Relaxed structures: R3c BiFeO3(11-20) on Fm-3m ThO2(110)

1 cell of BiFeO3(11-20) on 2 of ThO2(110), with [1-10-1] along [001]; the film is strained by +0.6% and −0.2% in the plane and −0.1% along its normal. The learned potential PET-MAD placed the film on the substrate, for up to three pairs of terminations. DFT then relaxed up to 6 Å on each side of the interface, with the rest of the substrate held and the rest of the film rigid, and the same atoms of each slab alone.

The interface (14 Bi, 14 Fe, 82 O and 20 Th atoms), relaxed in r2SCAN+rVV10:
130
Lattice="0 5.5896 0 -7.9049 0 0 0 0 51.84" pbc="T T F"
O -3.952 1.472 6.566
O 0 1.472 6.566
O -3.952 4.104 6.569
O 0 4.104 6.569
Th -5.923 2.789 6.672
Th -1.971 2.789 6.672
Th -7.903 5.585 8.343
Th -3.951 5.585 8.343
O -5.926 1.411 8.467
O -1.974 1.411 8.467
O -5.928 4.168 8.469
O -1.976 4.168 8.469
O -3.954 1.395 10.442
O -0.001 1.395 10.442
O -3.953 4.188 10.441
O -0.001 4.188 10.441
Th -5.927 2.793 10.461
Th -1.974 2.793 10.461
Th -3.952 0 12.412
Th 0 0 12.412
O -5.929 1.397 12.412
O -1.976 1.397 12.412
O -5.929 4.192 12.412
O -1.976 4.192 12.412
O -3.952 1.397 14.388
O 0 1.397 14.388
Th -5.929 2.795 14.388
Th -1.976 2.795 14.388
O -3.952 4.192 14.388
O 0 4.192 14.388
Th -3.952 0 16.364
Th 0 0 16.364
O -5.929 1.397 16.364
O -1.976 1.397 16.364
O -5.929 4.192 16.364
O -1.976 4.192 16.364
O -3.952 1.397 18.34
O 0 1.397 18.34
Th -5.929 2.795 18.34
Th -1.976 2.795 18.34
O -3.952 4.192 18.34
O 0 4.192 18.34
Th -3.941 0.003 20.312
O -5.924 1.405 20.305
O -1.978 1.399 20.322
O -5.919 4.2 20.305
O -1.984 4.196 20.32
Th -0.01 5.588 20.298
O -7.885 1.39 22.27
O -3.967 1.377 22.302
Th -5.921 2.797 22.262
O -7.891 4.183 22.269
O -3.961 4.191 22.323
Th -1.981 2.787 22.359
Th -0.068 0.017 24.175
O -1.964 1.31 24.167
O -5.943 1.444 24.222
O -5.965 4.16 24.33
O -1.949 4.228 24.277
Th -3.86 5.571 24.259
Bi -5.974 2.677 26.021
O -4.114 1.54 26.157
O -7.401 0.682 26.322
O -4.163 4.298 26.505
Bi -2.712 2.909 27.387
Fe -4.063 0.244 27.714
O -2.197 0.292 27.771
Fe -0.347 0.295 27.882
O -4.244 2.069 28.645
O -7.584 4.44 28.836
O -7.887 1.565 29.16
O -4.395 4.919 29.306
O -2.184 3.445 29.786
Fe -0.251 3.074 30.205
Fe -4.266 3.11 30.285
Bi -6.422 0.006 30.393
Bi -2.404 0.007 30.456
O -6.126 3.369 30.792
O -0.421 4.862 31.477
O -3.776 1.754 31.6
O -3.731 4.525 31.849
O -0.331 2.079 31.981
O -6.14 0.612 32.757
Fe -4.257 0.351 33.124
Fe -0.304 0.351 33.115
Bi -6.435 2.854 33.116
Bi -2.483 2.853 33.124
O -2.187 0.614 33.481
O -4.284 2.079 34.257
O -7.781 4.576 34.4
O -7.781 1.783 34.615
O -4.284 4.874 34.757
O -2.188 3.407 35.533
Bi -6.435 0.058 35.9
Bi -2.483 0.059 35.892
Fe -4.256 3.146 35.891
Fe -0.305 3.146 35.9
O -6.139 3.409 36.257
O -0.332 4.873 37.033
O -3.828 1.782 37.176
O -3.828 4.577 37.391
O -0.331 2.079 37.533
O -6.14 0.612 38.309
Fe -4.257 0.351 38.676
Fe -0.304 0.351 38.667
Bi -6.435 2.854 38.668
Bi -2.483 2.853 38.676
O -2.187 0.614 39.033
O -4.284 2.079 39.809
O -7.781 4.576 39.952
O -7.779 1.767 40.124
O -4.313 4.907 40.322
O -2.241 3.381 41.052
Bi -6.493 0.045 41.397
Bi -2.484 0.072 41.435
Fe -0.374 3.118 41.416
Fe -4.192 3.129 41.475
O -6.067 3.411 41.813
O -0.369 4.794 42.464
O -3.777 1.672 42.696
O -0.275 2.009 42.916
O -3.739 4.533 43.02
O -6.297 0.309 44.047
Fe -4.393 0.315 44.047
Bi -6.44 2.659 44.043
Fe -0.184 5.248 44.292
Bi -2.31 2.449 44.517
O -1.603 0.545 44.9
O -0.029 3.652 45.182
O -4.078 1.512 45.352

The strained slab of R3c BiFeO3(11-20) alone (14 Bi, 14 Fe and 42 O atoms), relaxed in r2SCAN+rVV10:
70
Lattice="0 5.5896 0 -7.9049 0 0 0 0 32" pbc="T T F"
O -4.044 1.552 6.304
O -4.065 4.09 6.685
Bi -5.738 2.645 7.021
O -6.318 0.491 7.243
Bi -2.556 2.694 7.542
Fe -4.296 0.087 7.561
O -2.077 0.419 7.857
Fe -0.165 0.274 7.977
O -4.403 2.226 8.72
O -7.618 4.387 8.982
O -7.89 1.579 9.285
O -4.356 5.009 9.378
O -2.204 3.399 9.897
Bi -2.424 0.041 10.431
Fe -0.272 3.086 10.357
Fe -4.243 3.184 10.443
Bi -6.393 0.027 10.509
O -6.107 3.396 10.904
O -0.409 4.877 11.576
O -3.752 1.765 11.683
O -3.725 4.551 11.931
O -0.309 2.095 12.078
O -6.118 0.628 12.854
Fe -4.235 0.367 13.221
Fe -0.281 0.367 13.212
Bi -6.413 2.87 13.213
Bi -2.461 2.869 13.221
O -2.165 0.63 13.578
O -4.262 2.095 14.354
O -7.758 4.592 14.496
O -7.759 1.799 14.712
O -4.261 4.89 14.854
O -2.165 3.423 15.63
Bi -6.413 0.074 15.997
Bi -2.461 0.075 15.989
Fe -4.234 3.162 15.988
Fe -0.282 3.162 15.997
O -6.117 3.425 16.354
O -0.31 4.889 17.13
O -3.806 1.798 17.273
O -3.806 4.593 17.488
O -0.309 2.095 17.63
O -6.118 0.628 18.406
Fe -4.235 0.367 18.773
Fe -0.281 0.367 18.764
Bi -6.413 2.87 18.765
Bi -2.461 2.869 18.773
O -2.165 0.63 19.13
O -4.262 2.095 19.906
O -7.758 4.592 20.049
O -7.757 1.783 20.221
O -4.291 4.923 20.419
O -2.219 3.397 21.149
Bi -6.471 0.061 21.494
Bi -2.462 0.088 21.532
Fe -0.352 3.134 21.513
Fe -4.17 3.145 21.572
O -6.045 3.427 21.91
O -0.347 4.81 22.561
O -3.755 1.688 22.793
O -0.253 2.025 23.013
O -3.717 4.549 23.117
O -6.275 0.325 24.144
Fe -4.371 0.331 24.144
Bi -6.417 2.675 24.14
Fe -0.162 5.264 24.389
Bi -2.287 2.465 24.614
O -1.581 0.561 24.997
O -0.006 3.668 25.279
O -4.056 1.528 25.449

The interface (14 Bi, 14 Fe, 82 O and 20 Th atoms), relaxed in r2SCAN+rVV10:
130
Lattice="0 5.5896 0 -7.9049 0 0 0 0 51.84" pbc="T T F"
O -3.952 1.472 6.603
O 0 1.472 6.603
O -3.952 4.104 6.606
O 0 4.104 6.606
Th -5.923 2.789 6.709
Th -1.971 2.789 6.709
Th -7.903 5.585 8.38
Th -3.951 5.585 8.38
O -5.926 1.411 8.505
O -1.974 1.411 8.505
O -5.928 4.168 8.506
O -1.976 4.168 8.506
O -3.954 1.395 10.479
O -0.001 1.395 10.479
Th -5.927 2.793 10.498
Th -1.974 2.793 10.498
O -3.953 4.188 10.478
O -0.001 4.188 10.478
Th -3.952 0 12.449
Th 0 0 12.449
O -5.929 1.397 12.449
O -1.976 1.397 12.449
O -5.929 4.192 12.449
O -1.976 4.192 12.449
O -3.952 1.397 14.425
O 0 1.397 14.425
Th -5.929 2.795 14.425
Th -1.976 2.795 14.425
O -3.952 4.192 14.425
O 0 4.192 14.425
Th -3.952 0 16.401
Th 0 0 16.401
O -5.929 1.397 16.401
O -1.976 1.397 16.401
O -5.929 4.192 16.401
O -1.976 4.192 16.401
O -3.952 1.397 18.377
O 0 1.397 18.377
Th -5.929 2.795 18.377
Th -1.976 2.795 18.377
O -3.952 4.192 18.377
O 0 4.192 18.377
Th -3.951 0.005 20.348
Th -0.007 0.003 20.344
O -1.969 1.394 20.324
O -5.933 1.395 20.362
O -5.926 4.184 20.359
O -1.99 4.192 20.372
O -0.057 1.439 22.281
O -3.88 1.455 22.255
Th -5.942 2.762 22.344
Th -1.974 2.783 22.358
O -3.981 4.221 22.41
O -0.005 4.231 22.355
O -5.907 1.005 23.817
Th -0.001 0.047 24.246
Th -3.92 0.072 24.247
O -1.949 1.298 24.216
O -1.972 4.112 24.512
O -6.195 3.86 24.602
O -4.1 1.852 25.892
O -7.117 1.075 26.204
O -4.069 4.566 26.415
Bi -2.429 3.158 26.478
Bi -5.88 2.973 26.572
O -1.815 0.27 27.301
Fe -3.619 0.492 27.653
Fe -0.044 0.494 27.776
O -3.873 2.208 28.427
O -7.157 4.635 28.635
O -7.5 1.788 28.964
O -3.912 5.062 29.18
O -1.74 3.6 29.852
Fe -3.743 3.217 30.038
Fe -7.754 3.244 30.087
Bi -5.934 0.132 30.261
Bi -1.961 0.139 30.384
O -5.662 3.555 30.613
O -7.85 5.05 31.341
O -3.339 1.922 31.45
O -3.306 4.724 31.747
O -7.788 2.27 31.835
O -5.692 0.804 32.611
Fe -7.76 0.542 32.968
Fe -3.809 0.542 32.978
Bi -5.987 3.045 32.969
Bi -2.035 3.044 32.978
O -1.739 0.805 33.334
O -3.836 2.27 34.111
O -7.332 4.768 34.253
O -7.333 1.974 34.469
O -3.835 5.065 34.611
O -1.739 3.598 35.387
Bi -2.035 0.251 35.746
Fe -3.808 3.337 35.745
Bi -5.987 0.25 35.754
Fe -7.761 3.337 35.754
O -5.691 3.6 36.111
O -7.789 5.065 36.887
O -3.38 1.973 37.03
O -3.38 4.769 37.245
O -7.788 2.27 37.387
O -5.692 0.804 38.163
Fe -7.76 0.542 38.521
Fe -3.809 0.542 38.53
Bi -5.987 3.045 38.522
Bi -2.035 3.044 38.53
O -1.739 0.805 38.887
O -3.836 2.27 39.663
O -7.332 4.768 39.806
O -7.319 1.954 40.024
O -3.862 5.054 40.134
O -1.673 3.546 40.816
Bi -1.874 0.159 41.129
Bi -5.929 0.213 41.266
Fe -3.816 3.276 41.318
Fe -7.734 3.236 41.392
O -5.71 3.608 41.695
O -7.883 5.013 42.411
O -3.08 4.626 42.609
O -3.425 2.012 42.729
O -0.182 2.204 43.015
O -5.495 0.271 43.582
Fe -3.672 0.249 43.932
Fe -0.258 0.562 43.946
Bi -2.179 3.098 44.144
Bi -6.012 3.912 44.383
O -2.048 0.878 44.611
O -3.977 4.276 45.077
O -7.472 5.149 45.272

The strained slab of R3c BiFeO3(11-20) alone (14 Bi, 14 Fe and 42 O atoms), relaxed in r2SCAN+rVV10:
70
Lattice="0 5.5896 0 -7.9049 0 0 0 0 32" pbc="T T F"
O -3.992 1.916 6.27
O -4.013 4.454 6.652
Bi -5.687 3.008 6.987
O -6.267 0.856 7.209
Fe -4.241 0.451 7.528
Bi -2.505 3.058 7.508
O -2.026 0.782 7.823
Fe -0.114 0.637 7.944
O -4.351 2.589 8.687
O -7.566 4.75 8.948
O -7.839 1.942 9.252
O -4.305 5.372 9.344
O -2.152 3.762 9.864
Fe -0.22 3.449 10.324
Bi -2.372 0.404 10.398
Fe -4.191 3.547 10.41
Bi -6.341 0.389 10.476
O -6.055 3.759 10.87
O -0.357 5.24 11.543
O -3.699 2.128 11.649
O -3.672 4.915 11.897
O -0.257 2.458 12.045
O -6.066 0.992 12.82
Fe -4.183 0.73 13.188
Fe -0.229 0.73 13.178
Bi -6.361 3.233 13.179
Bi -2.408 3.232 13.188
O -2.112 0.993 13.544
O -4.21 2.458 14.32
O -7.706 4.956 14.463
O -7.706 2.162 14.678
O -4.209 5.253 14.821
O -2.113 3.786 15.597
Bi -6.361 0.438 15.964
Bi -2.409 0.439 15.956
Fe -4.181 3.525 15.955
Fe -0.23 3.525 15.964
O -6.065 3.788 16.321
O -0.257 5.253 17.097
O -3.754 2.161 17.239
O -3.754 4.957 17.455
O -0.257 2.458 17.597
O -6.066 0.992 18.373
Fe -4.183 0.73 18.74
Fe -0.229 0.73 18.731
Bi -6.361 3.233 18.732
Bi -2.408 3.232 18.74
O -2.112 0.993 19.097
O -4.21 2.458 19.873
O -7.706 4.956 20.016
O -7.693 2.142 20.234
O -4.236 5.242 20.344
O -2.047 3.734 21.025
Bi -2.248 0.347 21.339
Bi -6.303 0.401 21.476
Fe -4.189 3.464 21.528
Fe -0.203 3.424 21.601
O -6.084 3.796 21.905
O -0.352 5.201 22.621
O -3.454 4.814 22.819
O -3.799 2.2 22.939
O -0.555 2.392 23.224
O -5.869 0.459 23.792
Fe -4.046 0.436 24.141
Fe -0.632 0.75 24.156
Bi -2.553 3.286 24.354
Bi -6.386 4.1 24.592
O -2.422 1.066 24.82
O -4.351 4.464 25.287
O -7.846 5.337 25.482

The interface (14 Bi, 14 Fe, 82 O and 20 Th atoms), relaxed in r2SCAN+rVV10:
130
Lattice="0 5.5896 0 -7.9049 0 0 0 0 53.76" pbc="T T F"
O -3.952 1.472 7.357
O 0 1.472 7.357
O -3.952 4.104 7.36
O 0 4.104 7.36
Th -5.923 2.789 7.463
Th -1.971 2.789 7.463
Th -7.903 5.585 9.134
Th -3.951 5.585 9.134
O -5.926 1.411 9.259
O -1.974 1.411 9.259
O -5.928 4.168 9.26
O -1.976 4.168 9.26
O -3.954 1.395 11.234
O -0.001 1.395 11.234
O -3.953 4.188 11.232
O -0.001 4.188 11.232
Th -5.927 2.793 11.253
Th -1.974 2.793 11.253
Th -3.952 0 13.203
Th 0 0 13.203
O -5.929 1.397 13.203
O -1.976 1.397 13.203
O -5.929 4.192 13.203
O -1.976 4.192 13.203
O -3.952 1.397 15.179
O 0 1.397 15.179
Th -5.929 2.795 15.179
Th -1.976 2.795 15.179
O -3.952 4.192 15.179
O 0 4.192 15.179
Th -3.952 0 17.155
Th 0 0 17.155
O -5.929 1.397 17.155
O -1.976 1.397 17.155
O -5.929 4.192 17.155
O -1.976 4.192 17.155
O -3.952 1.397 19.131
O 0 1.397 19.131
Th -5.929 2.795 19.131
Th -1.976 2.795 19.131
O -3.952 4.192 19.131
O 0 4.192 19.131
O -5.932 1.395 21.111
O -1.966 1.372 21.119
O -5.927 4.186 21.106
O -1.975 4.174 21.109
Th -7.903 5.566 21.105
Th -3.95 5.569 21.096
O -7.863 1.316 23.142
O -3.975 1.314 23.1
Th -1.968 2.726 23.142
Th -5.928 2.782 23.116
O -7.888 4.127 23.072
O -3.966 4.118 23.064
O -1.987 1.247 24.994
O -1.973 4.162 24.963
Th -3.865 5.493 24.976
Th -0.087 5.506 25.023
O -5.863 1.379 25.092
O -5.942 4.166 25.134
Bi -5.878 2.12 27.07
O -4.205 0.701 27.24
O -7.573 0.899 27.177
O -1.809 5.096 27.96
Bi -2.12 1.599 28.374
Fe -4.187 4.967 28.736
Fe -0.005 5.108 28.725
O -6.027 4.779 28.807
O -3.523 3.505 29.716
O -0.53 0.996 29.789
O -3.546 0.75 29.896
O -0.244 3.833 30.167
O -5.95 2.33 30.946
Fe -4.072 2.084 31.246
Fe -0.054 2.063 31.266
Bi -6.175 4.489 31.331
Bi -2.178 4.532 31.29
O -2.003 2.383 31.717
O -4.17 3.823 32.391
O -7.557 0.682 32.556
O -7.55 3.477 32.778
O -4.084 1.014 32.903
O -1.988 5.137 33.679
Bi -6.236 1.789 34.046
Bi -2.283 1.79 34.038
Fe -4.056 4.876 34.037
Fe -0.105 4.876 34.046
O -5.94 5.139 34.403
O -0.132 1.014 35.179
O -3.628 3.512 35.322
O -3.629 0.718 35.537
O -0.131 3.809 35.679
O -5.941 2.343 36.455
Fe -4.057 2.081 36.823
Fe -0.104 2.081 36.813
Bi -6.236 4.585 36.814
Bi -2.283 4.583 36.823
O -1.987 2.344 37.179
O -4.085 3.809 37.955
O -7.581 0.717 38.098
O -7.581 3.513 38.313
O -4.084 1.014 38.456
O -1.988 5.137 39.231
Bi -6.236 1.789 39.599
Bi -2.283 1.79 39.59
Fe -4.056 4.876 39.589
Fe -0.105 4.876 39.599
O -5.94 5.139 39.955
O -0.132 1.014 40.731
O -3.628 3.512 40.874
O -3.637 0.699 41.065
O -0.102 3.816 41.22
O -5.883 2.367 41.926
Bi -6.079 4.546 42.229
Fe -0.094 2.109 42.347
Bi -2.217 4.562 42.313
Fe -3.999 2.06 42.389
O -1.981 2.346 42.68
O -7.364 0.764 43.543
O -4.08 3.831 43.527
O -7.485 3.4 43.872
O -4.278 1.059 43.971
O -1.822 5.137 44.523
Fe -7.887 4.98 44.843
Fe -4.273 4.987 44.969
Bi -6.302 1.746 45.206
Bi -2.244 1.455 45.468
O -6.067 5.08 45.462
O -0.232 0.889 46.11
O -3.512 0.13 46.459

The strained slab of R3c BiFeO3(11-20) alone (14 Bi, 14 Fe and 42 O atoms), relaxed in r2SCAN+rVV10:
70
Lattice="0 5.5896 0 -7.9049 0 0 0 0 33.6" pbc="T T F"
O -7.405 0.134 7.106
O -4.16 0.819 7.477
O -2.063 4.888 8.079
Bi -6.13 1.375 8.166
Bi -2.323 1.62 8.396
Fe -0.256 4.856 8.561
Fe -3.89 4.801 8.694
O -5.782 5.016 9.069
O -0.37 0.868 9.646
O -3.492 3.199 9.669
O -3.375 0.546 10.041
O -0.123 3.669 10.086
O -5.899 2.166 10.894
Fe -0.033 1.894 11.2
Fe -4.019 1.942 11.252
Bi -6.184 4.391 11.267
Bi -2.098 4.391 11.372
O -1.932 2.207 11.696
O -4.05 3.697 12.349
O -7.526 0.531 12.519
O -7.582 3.319 12.769
O -4.05 0.883 12.88
O -1.954 5.007 13.655
Bi -6.202 1.658 14.023
Bi -2.249 1.659 14.014
Fe -4.022 4.745 14.013
Fe -0.071 4.745 14.023
O -5.906 5.008 14.379
O -0.098 0.883 15.155
O -3.594 3.381 15.298
O -3.595 0.587 15.514
O -0.097 3.678 15.656
O -5.906 2.212 16.431
Fe -4.023 1.95 16.799
Fe -0.07 1.95 16.79
Bi -6.202 4.454 16.79
Bi -2.249 4.453 16.799
O -1.953 2.213 17.155
O -4.051 3.678 17.931
O -7.547 0.586 18.074
O -7.547 3.382 18.29
O -4.05 0.883 18.432
O -1.954 5.007 19.208
Bi -6.202 1.658 19.575
Bi -2.249 1.659 19.567
Fe -4.022 4.745 19.566
Fe -0.071 4.745 19.575
O -5.906 5.008 19.932
O -0.098 0.883 20.708
O -3.594 3.381 20.851
O -3.603 0.568 21.041
O -0.068 3.685 21.196
O -5.849 2.236 21.902
Bi -6.045 4.415 22.205
Fe -0.06 1.978 22.323
Bi -2.183 4.431 22.289
Fe -3.965 1.929 22.366
O -1.947 2.215 22.657
O -7.33 0.633 23.519
O -4.046 3.7 23.503
O -7.451 3.269 23.848
O -4.244 0.928 23.947
O -1.788 5.006 24.5
Fe -7.853 4.849 24.819
Fe -4.239 4.856 24.945
Bi -6.269 1.615 25.182
Bi -2.209 1.325 25.445
O -6.033 4.949 25.439
O -0.198 0.758 26.086
O -3.478 5.589 26.435
